Relaxed crystal structures

ScAl7N8 (Cm), relaxed in HSE06:
{"group": "Cm", "cell": {"a": 10.013, "b": 6.319, "c": 7.416, "beta": 132.37}, "sites": [["Sc", "2a", 0, 0, 0], ["Al", "2a", 0.0918, 0, 0.6678], ["Al", "2a", 0.5071, 0, 0.0058], ["Al", "2a", 0.5827, 0, 0.6646], ["Al", "4b", 0.2545, 0.2532, 0.5016], ["Al", "4b", 0.3415, 0.2476, 0.1729], ["N", "2a", 0.2063, 0, 1.0005], ["N", "2a", 0.2834, 0, 0.6685], ["N", "2a", 0.7009, 0, 0.0035], ["N", "2a", 0.7627, 0, 0.6482], ["N", "4b", 0.0333, 0.264, 0.1802], ["N", "4b", 0.4459, 0.2523, 0.5035]]}

LiSc(CN2)2 (C2/m), relaxed in HSE06:
{"group": "C2/m", "cell": {"a": 9.813, "b": 3.348, "c": 5.718, "beta": 103.47}, "sites": [["Sc", "2a", 0, 0, 0], ["Li", "2d", 0, 0.5, 0.5], ["N", "4i", 0.1211, 0.5, 0.2005], ["C", "4i", 0.2503, 0.5, 0.2375], ["N", "4i", 0.3761, 0.5, 0.2717]]}

Sc(OCN)(OH)2 (Ima2), relaxed in HSE06:
{"group": "Ima2", "cell": {"a": 5.977, "b": 5.436, "c": 13.097}, "sites": [["Sc", "4b", 0.25, 0.2522, 0], ["O", "4a", 0, 0, 0.0389], ["O", "4a", 0, 0.5, 0.9498], ["H", "4a", 0, 0, 0.1122], ["H", "4a", 0, 0.5, 0.8767], ["N", "4b", 0.25, 0.345, 0.1625], ["C", "4b", 0.25, 0.3678, 0.2515], ["O", "4b", 0.25, 0.3932, 0.3428]]}

LiSc(OCN)2(OH)2 (Cm), relaxed in HSE06:
{"group": "Cm", "cell": {"a": 18.989, "b": 3.299, "c": 4.927, "beta": 111.57}, "sites": [["Sc", "2a", 0, 0, 0], ["Li", "2a", 0.8411, 0.5, -0.101], ["O", "2a", 0.9578, 0.5, 0.1677], ["H", "2a", 0.9747, 0.5, 0.3797], ["O", "2a", 0.0285, 0.5, 0.7886], ["H", "2a", 0.0724, 0.5, 0.7356], ["O", "2a", 0.8181, 0, 0.1511], ["C", "2a", 0.8507, 0, 0.4091], ["N", "2a", 0.8832, 0, 0.6655], ["N", "2a", 0.6037, 0.5, 0.3692], ["C", "2a", 0.6705, 0.5, 0.4835], ["O", "2a", 0.7375, 0.5, 0.6006]]}

Sc(OCN)(OH)2 (Cc), relaxed in HSE06:
{"group": "Ia", "cell": {"a": 5.639, "b": 5.579, "c": 13.16, "beta": 101.39}, "sites": [["Sc", "4a", 0.25, 0.2452, 0], ["O", "4a", 0.0793, 0.918, 0.0012], ["O", "4a", 0.4071, 0.5781, 0.9642], ["H", "4a", 0.1971, 0.7926, -0.0052], ["H", "4a", 0.3557, 0.6001, 0.8906], ["N", "4a", 0.2792, 0.3139, 0.161], ["C", "4a", 0.2211, 0.2981, 0.2416], ["O", "4a", 0.1615, 0.2807, 0.3241]]}

ScIn(OCN)2(OH)4 (P1), relaxed in HSE06:
{"group": "P1", "cell": {"a": 5.703, "b": 5.617, "c": 7.296, "alpha": 65.33, "beta": 76.92, "gamma": 90.06}, "sites": [["In", "1a", 0.25, 0.245, 0], ["Sc", "1a", 0.7477, 0.757, -0.0014], ["O", "1a", 0.0653, 0.8996, 0.022], ["O", "1a", 0.5774, 0.0632, 0.0288], ["O", "1a", 0.44, 0.6238, 0.9339], ["O", "1a", 0.9339, 0.4579, 0.9359], ["H", "1a", 0.1932, 0.7897, 1.0031], ["H", "1a", 0.6969, 0.1998, 1.0132], ["H", "1a", 0.462, 0.7134, 0.7854], ["H", "1a", 0.9628, 0.505, 0.7892], ["N", "1a", 0.1238, 0.1561, 0.3265], ["C", "1a", 0.9854, 0.0684, 0.4895], ["O", "1a", 0.8426, 0.9799, 0.6577], ["O", "1a", 0.614, 0.4902, 0.3169], ["C", "1a", 0.4847, 0.4502, 0.485], ["N", "1a", 0.3597, 0.4095, 0.6484]]}

Sc2(CH2O2N)(OCN)(OH)3F (P1), relaxed in HSE06:
{"group": "P1", "cell": {"a": 5.65, "b": 5.568, "c": 7.363, "alpha": 69.77, "beta": 70.22, "gamma": 90.17}, "sites": [["Sc", "1a", 0.25, 0.245, 0], ["Sc", "1a", 0.7391, 0.7447, 0.0244], ["O", "1a", 0.0667, 0.9054, 0.0285], ["H", "1a", 0.1832, 0.778, 1.0326], ["F", "1a", 0.4378, 0.5873, 0.9799], ["O", "1a", 0.5627, 0.0661, 0.0463], ["H", "1a", 0.6974, 0.2044, 1.0102], ["O", "1a", 0.95, 0.4561, 0.9371], ["H", "1a", 0.9944, 0.5154, 0.7889], ["N", "1a", 0.0561, 0.1803, 0.3236], ["C", "1a", 0.9645, 0.0665, 0.503], ["O", "1a", 0.8707, 0.9489, 0.6871], ["O", "1a", 0.5759, 0.534, 0.3333], ["O", "1a", 0.4293, 0.3669, 0.6769], ["C", "1a", 0.4879, 0.5591, 0.508], ["N", "1a", 0.4518, 0.7955, 0.512], ["H", "1a", 0.4942, 0.9475, 0.377], ["H", "1a", 0.413, 0.8269, 0.6448]]}

ScC2O4N2H4F (P4/n), relaxed in HSE06:
{"group": "P4/n", "origin": 2, "cell": {"a": 12.67, "c": 4.05}, "sites": [["Sc", "2a", 0.25, 0.75, 0], ["Sc", "2c", 0.25, 0.25, 0.0626], ["C", "8g", 0.0009, 0.7279, 0.927], ["O", "8g", 0.0868, 0.2235, 0.0656], ["O", "8g", 0.0867, 0.7758, 0.9907], ["N", "8g", 0.0032, 0.6258, 0.8465], ["H", "8g", 0.0664, 0.4127, 0.1701], ["H", "8g", 0.0725, 0.5869, 0.8677], ["F", "2b", 0.25, 0.75, 0.5], ["F", "2c", 0.25, 0.25, 0.5635]]}

ScC2O4N2H4F (P21), relaxed in HSE06:
{"group": "P2_1", "cell": {"a": 5.849, "b": 5.639, "c": 17.195, "beta": 90.47}, "sites": [["Sc", "2a", 0.247, 0.0016, 0.2503], ["Sc", "2a", 0.248, 1, 0.7525], ["C", "2a", 0.2322, 0.1491, 0.0724], ["C", "2a", 0.2462, 0.1556, 0.9272], ["C", "2a", 0.2642, 0.1295, 0.4268], ["C", "2a", 0.2677, 0.1179, 0.572], ["O", "2a", 0.0491, 0.3097, 0.2681], ["O", "2a", 0.0707, 0.3237, 0.7421], ["O", "2a", 0.1841, 0.3318, 0.423], ["O", "2a", 0.1984, 0.0198, 0.13], ["O", "2a", 0.217, 0.0102, 0.8716], ["O", "2a", 0.3026, 0.9912, 0.3705], ["O", "2a", 0.3046, 0.9874, 0.6293], ["O", "2a", 0.3067, 0.3632, 0.9234], ["N", "2a", 0.1847, 0.3342, 0.577], ["N", "2a", 0.2026, 0.0517, 0.0002], ["N", "2a", 0.2901, 0.3745, 0.0766], ["N", "2a", 0.3199, 0.0315, 0.4995], ["H", "2a", 0.0982, 0.3544, 0.3207], ["H", "2a", 0.1355, 0.3898, 0.6303], ["H", "2a", 0.1603, 0.8789, -0.0002], ["H", "2a", 0.1522, 0.421, 0.5267], ["H", "2a", 0.1781, 0.438, 0.7628], ["H", "2a", 0.3115, 0.4518, 0.1289], ["H", "2a", 0.3203, 0.4571, 0.0253], ["H", "2a", 0.3764, 0.8628, 0.4989], ["F", "2a", 0.4537, 0.7087, 0.2398], ["F", "2a", 0.4576, 0.706, 0.7607]]}

Sc2(CHN2)(CH2O2N)(OH)2F2 (P1), relaxed in HSE06:
{"group": "P1", "cell": {"a": 5.668, "b": 5.614, "c": 7.379, "alpha": 72.86, "beta": 66.14, "gamma": 90.31}, "sites": [["Sc", "1a", 0.25, 0.245, 0], ["Sc", "1a", 0.7464, 0.752, 0.0112], ["O", "1a", 0.0802, 0.9127, 0.0101], ["H", "1a", 0.1853, 0.7825, 0.0352], ["F", "1a", 0.432, 0.5668, 1.0084], ["O", "1a", 0.5462, 0.0592, 0.0591], ["H", "1a", 0.6786, 0.1936, 0.0288], ["F", "1a", 0.9495, 0.4479, 0.9665], ["N", "1a", -0.0165, 0.2004, 0.3275], ["H", "1a", -0.1542, 0.3195, 0.3314], ["C", "1a", 0.9328, 0.0596, 0.5119], ["N", "1a", 0.8891, 0.9275, 0.6811], ["O", "1a", 0.6049, 0.5434, 0.3311], ["O", "1a", 0.445, 0.3851, 0.6771], ["C", "1a", 0.4934, 0.5683, 0.5122], ["N", "1a", 0.4327, 0.7937, 0.5228], ["H", "1a", 0.4566, 0.9308, 0.3904], ["H", "1a", 0.3317, 0.8207, 0.6607]]}

Sc(C2H3O2)(OCN)F (P1), relaxed in HSE06:
{"group": "P1", "cell": {"a": 6.308, "b": 6.619, "c": 4.05, "alpha": 96.22, "beta": 90.06, "gamma": 89.44}, "sites": [["Sc", "1a", 0, 0, 0], ["F", "1a", -0.0001, -0.0107, 0.4981], ["O", "1a", 0.3268, -0.0041, 0.007], ["O", "1a", 0.6732, 0.9957, 0.0057], ["C", "1a", 0.4994, 0.0736, 0.1052], ["C", "1a", 0.4981, 0.2669, 0.3355], ["H", "1a", 0.3553, 0.2794, 0.4863], ["H", "1a", 0.4986, 0.3939, 1.1845], ["H", "1a", 0.6398, 0.2776, 0.4889], ["N", "1a", 0.9966, 0.3258, 0.032], ["C", "1a", 0.9998, 0.4975, -0.0145], ["O", "1a", 0.0033, 0.6727, -0.065]]}

ScC2O4N2H4F (P-1), relaxed in HSE06:
{"group": "P-1", "cell": {"a": 5.365, "b": 6.488, "c": 12.221, "alpha": 79.19, "beta": 87.01, "gamma": 89.96}, "sites": [["Sc", "1a", 0, 0, 0], ["Sc", "1c", 0, 0.5, 0], ["O", "2i", 0.2392, 0.2568, -0.0214], ["H", "2i", 0.4191, 0.2588, 0.9714], ["F", "2i", 0.7658, 0.2579, 0.974], ["O", "2i", 0.9723, 0.0132, 0.1739], ["O", "2i", 0.9559, 0.3588, 0.1663], ["C", "2i", 0.968, 0.172, 0.2197], ["N", "2i", 0.9767, 0.1415, 0.3327], ["H", "2i", 0.9911, -0.0068, 0.3775], ["C", "2i", 0.9745, 0.2916, 0.4012], ["O", "2i", 1.0076, 0.2295, 0.5011], ["N", "2i", 0.9351, 0.4903, 0.3574], ["H", "2i", 0.9196, 0.5334, 0.2747], ["H", "2i", 0.9483, 0.5972, 0.4086]]}

ScC2O4N2H4F (Cc), relaxed in HSE06:
{"group": "Ia", "cell": {"a": 5.577, "b": 5.901, "c": 17.125, "beta": 94.17}, "sites": [["Sc", "4a", 0, 0.2439, 0], ["O", "4a", 0.3142, 0.0548, 0.0171], ["H", "4a", 0.3858, 0.1107, 0.067], ["F", "4a", 0.7061, 0.4589, 0.9812], ["O", "4a", 1.0215, 0.3061, 0.1184], ["C", "4a", 0.1599, 0.2633, 0.1783], ["O", "4a", 0.3691, 0.1958, 0.1802], ["N", "4a", 0.0502, 0.3047, 0.2483], ["H", "4a", 0.8755, 0.3486, 0.2417], ["C", "4a", 0.1399, 0.2692, 0.3237], ["O", "4a", 1.0034, 0.3046, 0.3772], ["N", "4a", 0.3641, 0.1993, 0.3353], ["H", "4a", 0.4554, 0.1762, 0.2869], ["H", "4a", 0.4398, 0.1815, 0.3902]]}
